Relaxed structures from a DFT study of interstitial O in a stack of monoclinic HfO2(001) between TaN(001) electrodes

They can include metastable forms and reference structures, such as a clean host or a free molecule. Learned potentials proposed many of the starting structures, and made any amorphous part.

A periodic cell (Hf60N65O121Ta65), relaxed in HSE06:
311
Lattice="11.465 0 0 0.1213 11.555 0 -0.4724 -0.1275 27.6599" pbc="T T T"
N 3.785 3.62 0.007
N 7.354 8.903 0.014
Ta 6.786 11.313 0.032
Ta 11.221 0.162 0.145
Ta 8.8 2.41 0.055
Ta 1.746 3.089 0.146
Ta 5.85 3.839 0.104
Ta 10.314 4.69 0.141
Ta 7.704 6.676 0.052
Ta 5.37 8.218 0.05
Ta 9.431 9.142 0.123
Ta 2.784 10.19 0.088
N 9.17 11.474 0.092
N 8.119 4.447 0.192
N 0.969 5.222 0.196
Ta 0.839 7.558 0.168
Ta 3.032 5.874 0.269
N 3.073 8.035 0.266
Ta 6.194 1.663 1.999
Ta 5.813 6.417 2.039
Ta 9.973 7.305 2.039
Ta 2.114 0.716 2.136
Ta 10.672 2.702 2.076
Ta 0.27 9.859 2.128
Ta 4.584 10.715 2.08
Ta 9.245 0.024 2.173
N 8.412 2.035 2.173
N 1.46 3.038 2.238
Ta 3.587 3.77 2.204
N 5.991 3.986 2.204
N 10.345 4.989 2.24
N 7.963 6.641 2.184
N 5.103 8.536 2.193
N 2.455 10.027 2.247
N 6.897 11.09 2.162
N 11.37 0.57 2.263
N 4.075 1.449 2.273
Ta 1.137 5.297 2.337
N 3.89 5.875 2.254
N 0.599 7.607 2.329
Ta 2.738 7.72 2.3
Ta 7.344 8.86 2.264
N 9.53 9.46 2.315
Ta 8.214 4.219 2.353
N 1.973 0.968 4.313
N 6.339 1.84 4.262
N 10.88 2.584 4.324
N 3.928 3.553 4.324
Ta 10.105 4.543 4.325
N 8.056 5.016 4.286
N 5.616 6.251 4.349
Ta 7.777 7.024 4.306
N 9.983 7.309 4.32
Ta 5.364 8.428 4.346
N 7.459 9.259 4.322
N 0.442 9.754 4.316
N 4.644 10.507 4.261
N 8.798 0.026 4.362
Ta 11.12 0.429 4.438
Ta 8.538 2.177 4.38
Ta 1.72 3.3 4.379
Ta 6.204 3.949 4.357
N 0.608 5.158 4.359
Ta 3.394 5.817 4.38
N 3.023 8.043 4.398
Ta 2.524 10.365 4.403
Ta 4.245 1.205 4.472
Ta 0.736 7.339 4.494
Ta 9.725 9.575 4.46
Ta 6.69 11.252 4.483
Ta 8.175 4.315 6.274
N 10.349 4.634 6.427
Ta 1.043 5.177 6.425
N 8.003 6.668 6.44
Ta 7.287 8.781 6.369
N 0.272 0.652 6.487
Ta 2.349 0.806 6.496
Ta 6.308 1.619 6.54
Ta 10.584 2.426 6.535
N 1.493 3.031 6.476
Ta 3.603 3.857 6.478
N 6.004 4.055 6.504
N 3.805 5.997 6.531
Ta 10.121 6.914 6.535
Ta 2.691 7.798 6.493
N 0.557 8.004 6.509
N 5.008 8.446 6.504
N 9.478 9.281 6.544
Ta 0.11 10.064 6.467
N 2.462 10.122 6.499
Ta 4.767 10.602 6.497
Ta 8.979 0.005 6.588
N 4.209 1.883 6.555
N 8.378 2.221 6.639
Ta 5.819 6.355 6.63
N 7.017 10.983 6.567
Ta 11.21 0.531 8.53
Ta 4.356 0.911 8.54
N 8.159 4.454 8.488
Ta 10.186 4.959 8.505
Ta 3.032 5.823 8.516
Ta 0.64 7.198 8.485
Ta 1.946 3.177 8.557
N 3.9 3.808 8.605
Ta 6.053 4.245 8.615
Ta 7.727 6.606 8.64
Ta 5.439 8.35 8.576
N 7.408 8.84 8.567
Ta 9.625 9.505 8.603
N 0.171 9.833 8.621
Ta 2.187 10.38 8.566
N 4.711 10.351 8.627
N 2.107 1.011 8.664
Ta 8.49 1.912 8.709
N 0.949 5.056 8.735
N 9.917 7.127 8.726
N 2.656 8.096 8.705
Ta 6.883 11.065 8.654
N 6.333 1.737 8.822
N 10.493 2.717 8.763
N 5.467 6.232 8.917
N 9.09 11.498 8.918
O 0.027 1.264 10.629
O 10.096 5.009 10.554
O 0.49 7.404 10.555
O 5.115 8.238 10.616
O 9.489 8.947 10.649
O 1.795 10.187 10.62
O 4.253 0.139 10.674
O 2.427 3.064 10.667
O 6.351 4.204 10.721
O 3.164 6.143 10.685
O 6.893 10.668 10.663
O 7.743 6.686 10.841
Hf 2.337 8.136 10.775
Hf 10.508 3.066 11.004
Hf 5.777 6.209 11.124
Hf 9.953 6.934 11.3
Hf 3.422 1.617 11.592
Hf 5.096 10.033 11.602
Hf 7.183 2.594 11.695
Hf 2.52 4.676 11.941
Hf 8.436 10.11 11.859
Hf 0.561 11.336 11.87
O 5.239 2.177 12.207
O 0.544 4.317 12.224
O 10.011 11.24 12.211
O 3.366 9.037 12.311
O 9.163 2.741 12.585
O 2.182 0.501 12.748
O 4.486 5.014 12.713
O 11.215 7.361 12.924
O 6.684 9.654 12.947
O 7.574 0.59 13.006
O 9.702 5.427 13.09
O 5.688 7.162 13.057
O 2.994 2.96 13.225
O 8.969 8.503 13.219
O 0.869 9.817 13.219
O 4.616 10.941 13.435
O -0.05 1.252 13.511
O 6.918 3.655 13.451
O 2.214 5.99 13.51
Hf 9.429 0.942 13.948
Hf 0.146 5.556 13.915
Hf 4.93 3.296 14.021
Hf 2.747 10.12 14.006
Hf 7.204 7.921 14.132
Hf 8.631 4.305 14.35
Hf 4.066 6.523 14.317
Hf 10.931 8.806 14.338
Hf 6.376 11.273 14.442
Hf 1.608 1.929 14.458
O 7.716 6.093 14.818
O 3.253 8.363 14.835
O 9.966 10.652 14.756
O 5.441 1.541 14.902
O 0.767 3.746 14.85
O 9.484 2.571 15.33
O 2.568 0.254 15.387
O 4.968 4.905 15.357
O 0.361 7.172 15.413
O 7.239 9.546 15.43
O 7.954 0.514 15.664
O 10.271 5.106 15.66
O 5.74 7.451 15.708
O 1.209 9.693 15.686
O 3.42 2.821 15.753
O 9.776 8.492 16.114
O 7.501 3.927 16.203
O 2.994 6.207 16.169
O 5.248 10.864 16.188
O 0.622 1.616 16.265
Hf 11.184 3.436 16.62
Hf 6.616 5.733 16.63
Hf 2.067 8.01 16.588
Hf 8.972 10.365 16.588
Hf 4.28 1.148 16.664
Hf 7.995 2.15 17.036
Hf 10.346 6.739 17.012
Hf 1.259 11.335 17.024
Hf 3.439 4.456 17.067
Hf 5.786 9.084 17.053
O 8.341 6.411 17.439
O 10.707 11.098 17.363
O 6.019 1.757 17.534
O 1.454 4.092 17.493
O 3.793 8.723 17.454
O 2.999 0.105 18.01
O 9.891 2.405 18.014
O 5.337 4.725 18.032
O 0.772 7.021 17.992
O 7.673 9.352 17.972
O 1.52 9.481 18.244
O 8.32 0.263 18.261
O 10.644 4.854 18.282
O 6.094 7.174 18.343
O 3.772 2.573 18.39
O 9.978 7.723 18.84
O 0.762 0.828 18.92
O 7.648 3.188 18.89
O 3.079 5.508 18.875
O 5.416 10.163 18.851
Hf 10.224 0.525 19.213
Hf 7.986 7.444 19.246
Hf 3.412 9.79 19.204
Hf 5.654 2.864 19.332
Hf 1.065 5.18 19.275
Hf 0.255 8.452 19.611
Hf 7.148 10.854 19.611
Hf 2.464 1.606 19.728
Hf 9.401 3.846 19.68
Hf 4.817 6.139 19.713
O 10.61 10.165 19.849
O 8.474 5.641 20.11
O 3.975 7.987 20.089
O 6.217 1.138 20.232
O 1.582 3.438 20.213
O 7.986 9.15 20.502
O 3.385 -0.091 20.603
O 1.161 6.806 20.584
O 10.288 2.163 20.674
O 5.719 4.484 20.69
O 1.964 9.372 20.767
O 8.724 0.13 20.866
O 10.987 4.74 20.898
O 6.545 7.012 21.023
O 4.211 2.467 21.089
O 3.647 5.779 21.515
O 10.671 8.136 21.501
O 6.104 10.566 21.476
O 1.49 1.322 21.551
O 8.279 3.458 21.626
Hf 9.708 9.889 21.742
Hf 2.77 7.634 21.79
Hf 0.432 3.073 21.936
Hf 7.416 5.27 21.915
Hf 5.13 0.83 22.041
Hf 2.132 10.992 22.14
Hf 6.462 8.764 22.16
O 0.049 10.82 22.191
Hf 8.732 1.596 22.28
Hf 10.881 6.308 22.423
Hf 4.23 4.144 22.516
O 4.537 8.19 22.76
O 8.93 6.018 22.983
O 8.312 8.948 22.987
O 6.851 1.379 23.098
O 2.274 3.405 23.103
O 1.536 6.714 23.237
O 3.997 11.204 23.201
O 5.931 5.06 23.301
O 2.302 9.134 23.269
O 10.451 2.033 23.375
O 0.042 4.539 23.36
O 9.197 11.302 23.442
O 4.558 2.242 23.74
Hf -0.377 -0.067 24.124
O 1.579 0.471 24.054
O 6.167 9.504 24.079
O 10.843 7.127 24.293
O 3.591 5.084 24.39
Hf 4.124 9.402 24.412
Hf 1.595 5.045 24.586
O -0.251 9.652 24.622
Hf 2.716 1.925 24.701
Hf 7.962 10.144 24.665
Hf 1.104 8.283 24.763
Hf 6.132 1.88 25.232
Hf 5.323 5.825 25.346
Hf 9.246 6.685 25.407
O 6.632 -0.108 25.624
O 8.213 2.283 25.577
Hf 10.197 2.731 25.555
O 1.24 3.145 25.555
O 7.254 6.379 25.571
O 4.62 7.797 25.574
O 5.723 3.824 25.749
O 9.906 4.747 25.684
O 8.856 8.773 25.698
O 2.485 9.552 25.694
O 10.578 0.658 25.833
O 1.454 6.567 25.952
N 6.091 1.723 27.477
N 5.034 5.896 27.516
N 9.532 6.849 27.517
N 4.37 10.524 27.521
N 1.565 0.783 27.62
Ta 3.832 1.25 27.63
N 10.553 2.466 27.607
N -0.131 9.557 27.578
